Relaxed surfaces of CoNi (R-3m)

Miller indices refer to the conventional cell with roughly a = 2.5 Å, c = 12.1 Å. A slab's termination, or an adsorbate's site, needn't be the most stable one. Unless it was free, the lattice is the bulk crystal's, which may come from another functional.

A (0001) slab (3 Co and 3 Ni atoms, net moment 7.4 μB), relaxed in RPBE with the first 3 atoms held:
6
Lattice="2.5038 0 0 -1.2519 2.1684 0 0 0 24.3432" pbc="T T F"
Ni 0 0 5.8
Co 1.252 0.723 7.818
Ni 0 1.446 9.889
Co 0 0 11.954
Ni 1.252 0.723 14.028
Co 0 1.446 16.059

A (0001) slab with C added as an adsorbate (1 C, 21 Co and 21 Ni atoms, net moment 48.9 μB), relaxed in RPBE with the first 21 atoms held:
43
Lattice="-1.2519 6.5052 0 -6.2596 2.1684 0 0 0 24.3432" pbc="T T F"
Ni 0 0 5.8
Ni -3.756 2.168 5.8
Ni -1.252 2.168 5.8
Ni -5.008 4.337 5.8
Ni -2.504 4.337 5.8
Ni -6.26 6.505 5.8
Ni -3.756 6.505 5.8
Co -1.252 0.723 7.818
Co -5.008 2.891 7.818
Co -2.504 2.891 7.818
Co -6.26 5.06 7.818
Co -3.756 5.06 7.818
Co -1.252 5.06 7.818
Co -5.008 7.228 7.818
Ni -2.504 1.446 9.889
Ni -6.26 3.614 9.889
Ni -3.756 3.614 9.889
Ni -1.252 3.614 9.889
Ni -5.008 5.782 9.889
Ni -2.504 5.782 9.889
Ni -6.26 7.951 9.889
Co -0.001 0.001 11.952
Co -3.758 2.17 11.955
Co -1.252 2.167 11.952
Co -5.005 4.338 11.955
Co -2.504 4.334 11.955
Co -6.26 6.505 11.963
Co -3.755 6.506 11.952
Ni -1.252 0.723 13.992
Ni -5.01 2.883 14.023
Ni -2.495 2.893 14.023
Ni -6.266 5.053 14.03
Ni -3.762 5.066 14.023
Ni -1.254 5.068 14.03
Ni -4.999 7.225 14.03
Co -1.237 3.633 16.048
Co -5.032 5.785 16.048
Co -6.25 7.929 16.048
Co -2.563 1.494 16.085
Co -6.188 3.641 16.085
Co -3.756 3.614 16.051
Co -2.516 5.707 16.085
C -1.252 0.723 17.019

A (0001) slab with C added as an adsorbate (1 C, 21 Co and 21 Ni atoms, net moment 48.9 μB), relaxed in RPBE with the first 21 atoms held:
43
Lattice="-1.2519 6.5052 0 -6.2596 2.1684 0 0 0 24.3432" pbc="T T F"
Ni 0 0 5.8
Ni -3.756 2.168 5.8
Ni -1.252 2.168 5.8
Ni -5.008 4.337 5.8
Ni -2.504 4.337 5.8
Ni -6.26 6.505 5.8
Ni -3.756 6.505 5.8
Co -1.252 0.723 7.818
Co -5.008 2.891 7.818
Co -2.504 2.891 7.818
Co -6.26 5.06 7.818
Co -3.756 5.06 7.818
Co -1.252 5.06 7.818
Co -5.008 7.228 7.818
Ni -2.504 1.446 9.889
Ni -6.26 3.614 9.889
Ni -3.756 3.614 9.889
Ni -1.252 3.614 9.889
Ni -5.008 5.782 9.889
Ni -2.504 5.782 9.889
Ni -6.26 7.951 9.889
Co 0 0 11.957
Co -3.76 2.169 11.953
Co -1.25 2.164 11.953
Co -5.008 4.332 11.956
Co -2.501 4.34 11.953
Co -6.263 6.508 11.956
Co -3.752 6.507 11.956
Ni -1.25 0.726 14.023
Ni -5.006 2.888 14.023
Ni -2.504 2.891 14.011
Ni -6.258 5.071 14.008
Ni -3.766 5.055 14.008
Ni -1.255 5.059 14.023
Ni -4.999 7.221 14.008
Co -2.512 1.46 16.033
Co -3.739 3.614 16.033
Co -1.26 3.6 16.033
Co -5.008 5.782 16.031
Co -6.251 3.67 16.131
Co -2.557 5.762 16.131
Co -6.216 7.915 16.131
C 0 0 17.101

A (0001) slab with C added as an adsorbate (1 C, 21 Co and 21 Ni atoms, net moment 48.3 μB), relaxed in RPBE with the first 21 atoms held:
43
Lattice="-1.2519 6.5052 0 -6.2596 2.1684 0 0 0 24.3432" pbc="T T F"
Co -2.504 1.446 5.784
Co -6.26 3.614 5.784
Co -3.756 3.614 5.784
Co -1.252 3.614 5.784
Co -5.008 5.782 5.784
Co -2.504 5.782 5.784
Co -6.26 7.951 5.784
Ni -1.252 0.723 7.816
Ni -5.008 2.891 7.816
Ni -2.504 2.891 7.816
Ni -6.26 5.06 7.816
Ni -3.756 5.06 7.816
Ni -1.252 5.06 7.816
Ni -5.008 7.228 7.816
Co 0 0 9.889
Co -3.756 2.168 9.889
Co -1.252 2.168 9.889
Co -5.008 4.337 9.889
Co -2.504 4.337 9.889
Co -6.26 6.505 9.889
Co -3.756 6.505 9.889
Ni -2.504 1.446 11.931
Ni -6.263 3.622 11.957
Ni -3.76 3.608 11.957
Ni -1.24 3.615 11.959
Ni -5 5.782 11.957
Ni -2.509 5.772 11.959
Ni -6.266 7.961 11.959
Co -1.213 0.69 13.976
Co -2.494 2.942 13.976
Co -5.056 7.212 13.976
Co -5.031 2.907 14.052
Co -3.757 5.033 14.052
Co -6.235 5.073 14.052
Co -1.252 5.06 14.071
C -2.504 1.446 15.146
Ni -5.008 4.338 16.083
Ni -2.492 4.355 16.092
Ni -6.281 6.508 16.092
Ni -7.503 8.655 16.092
Ni -3.831 2.221 16.177
Ni -1.169 2.208 16.177
Ni -3.763 6.415 16.177

A (0001) slab with O added as an adsorbate (21 Co, 21 Ni and 1 O atoms, net moment 51.2 μB), relaxed in RPBE with the first 21 atoms held:
43
Lattice="-1.2519 6.5052 0 -6.2596 2.1684 0 0 0 24.3432" pbc="T T F"
Ni 0 0 5.8
Ni -3.756 2.168 5.8
Ni -1.252 2.168 5.8
Ni -5.008 4.337 5.8
Ni -2.504 4.337 5.8
Ni -6.26 6.505 5.8
Ni -3.756 6.505 5.8
Co -1.252 0.723 7.818
Co -5.008 2.891 7.818
Co -2.504 2.891 7.818
Co -6.26 5.06 7.818
Co -3.756 5.06 7.818
Co -1.252 5.06 7.818
Co -5.008 7.228 7.818
Ni -2.504 1.446 9.889
Ni -6.26 3.614 9.889
Ni -3.756 3.614 9.889
Ni -1.252 3.614 9.889
Ni -5.008 5.782 9.889
Ni -2.504 5.782 9.889
Ni -6.26 7.951 9.889
Co 0 0.002 11.954
Co -3.758 2.169 11.952
Co -1.254 2.167 11.954
Co -5.006 4.339 11.952
Co -2.503 4.335 11.952
Co -6.26 6.505 11.955
Co -3.754 6.504 11.954
Ni -1.252 0.723 14.009
Ni -5.017 2.896 14.027
Ni -2.503 2.88 14.027
Ni -6.26 5.048 14.024
Ni -3.747 5.065 14.027
Ni -1.262 5.066 14.024
Ni -4.997 7.233 14.024
Co -3.756 3.614 16.036
Co -1.256 3.661 16.016
Co -5.046 5.755 16.016
Co -6.217 7.931 16.016
Co -2.551 1.483 16.129
Co -6.204 3.636 16.129
Co -2.513 5.723 16.129
O -1.252 0.723 17.251

A (0001) slab with O added as an adsorbate (21 Co, 21 Ni and 1 O atoms, net moment 51 μB), relaxed in RPBE with the first 21 atoms held:
43
Lattice="-1.2519 6.5052 0 -6.2596 2.1684 0 0 0 24.3432" pbc="T T F"
Ni 0 0 5.8
Ni -3.756 2.168 5.8
Ni -1.252 2.168 5.8
Ni -5.008 4.337 5.8
Ni -2.504 4.337 5.8
Ni -6.26 6.505 5.8
Ni -3.756 6.505 5.8
Co -1.252 0.723 7.818
Co -5.008 2.891 7.818
Co -2.504 2.891 7.818
Co -6.26 5.06 7.818
Co -3.756 5.06 7.818
Co -1.252 5.06 7.818
Co -5.008 7.228 7.818
Ni -2.504 1.446 9.889
Ni -6.26 3.614 9.889
Ni -3.756 3.614 9.889
Ni -1.252 3.614 9.889
Ni -5.008 5.782 9.889
Ni -2.504 5.782 9.889
Ni -6.26 7.951 9.889
Co 0 0 11.963
Co -3.764 2.167 11.95
Co -1.247 2.162 11.95
Co -5.005 4.332 11.955
Co -2.501 4.344 11.95
Co -6.265 6.506 11.955
Co -3.753 6.509 11.955
Ni -1.247 0.725 14.038
Ni -5.008 2.886 14.038
Ni -2.504 2.891 13.989
Ni -6.253 5.055 14.013
Ni -3.755 5.068 14.013
Ni -1.256 5.062 14.038
Ni -5.015 7.225 14.013
Co -2.544 1.468 16.006
Co -3.717 3.638 16.006
Co -1.251 3.568 16.006
Co -5.008 5.782 16.022
Co -6.248 3.672 16.152
Co -2.56 5.764 16.152
Co -6.216 7.912 16.152
O 0 0 17.272
